Relaxed crystal structures

Li2NiH4 (P4/mmm), relaxed in r2SCAN:
{"group": "P4/mmm", "cell": {"a": 4.574, "c": 2.716}, "sites": [["Li", "2e", 0, 0.5, 0.5], ["Ni", "1a", 0, 0, 0], ["H", "4j", 0.2333, 0.2333, 0]]}

NaLiNiH4 (Pmmm), relaxed in r2SCAN:
{"group": "Pmmm", "cell": {"a": 4.6, "b": 5.101, "c": 2.926}, "sites": [["Li", "1d", 0.5, 0, 0.5], ["Na", "1g", 0, 0.5, 0.5], ["Ni", "1a", 0, 0, 0], ["H", "4y", 0.2365, 0.2061, 0]]}

NaLiNiH5 (Pmmm), relaxed in r2SCAN:
{"group": "Pmmm", "cell": {"a": 4.533, "b": 5.01, "c": 3.204}, "sites": [["Li", "1d", 0.5, 0, 0.5], ["Na", "1g", 0, 0.5, 0.5], ["Ni", "1a", 0, 0, 0], ["H", "4y", 0.2403, 0.2115, 0], ["H", "1c", 0, 0, 0.5]]}

Li2NiH5 (P4/mmm), relaxed in r2SCAN:
{"group": "P4/mmm", "cell": {"a": 4.515, "c": 3.129}, "sites": [["Li", "2e", 0, 0.5, 0.5], ["Ni", "1a", 0, 0, 0], ["H", "4j", 0.2369, 0.2369, 0], ["H", "1b", 0, 0, 0.5]]}

Li2NiH5 (P4/mmm), relaxed in PBEsol:
{"group": "P4/mmm", "cell": {"a": 4.463, "c": 3.116}, "sites": [["Li", "2e", 0, 0.5, 0.5], ["Ni", "1a", 0, 0, 0], ["H", "1b", 0, 0, 0.5], ["H", "4j", 0.2415, 0.2415, 0]]}

Li2NiH5 (Imm2), relaxed in PBEsol:
{"group": "Imm2", "cell": {"a": 3.244, "b": 6.674, "c": 6.184}, "sites": [["Li", "4d", 0, 0.2756, 0], ["Ni", "2a", 0, 0, 0.299], ["H", "2a", 0, 0, 0.0537], ["H", "2a", 0, 0, 0.5455], ["H", "2b", 0, 0.5, 0.7801], ["H", "4d", 0, 0.2282, 0.308]]}

Li3NiH3 (P4/mmm), relaxed in r2SCAN:
{"group": "P4/mmm", "cell": {"a": 2.895, "c": 6.956}, "sites": [["Ni", "1a", 0, 0, 0], ["H", "2g", 0, 0, 0.2219], ["Li", "2h", 0.5, 0.5, 0.2086], ["Li", "1b", 0, 0, 0.5], ["H", "1d", 0.5, 0.5, 0.5]]}
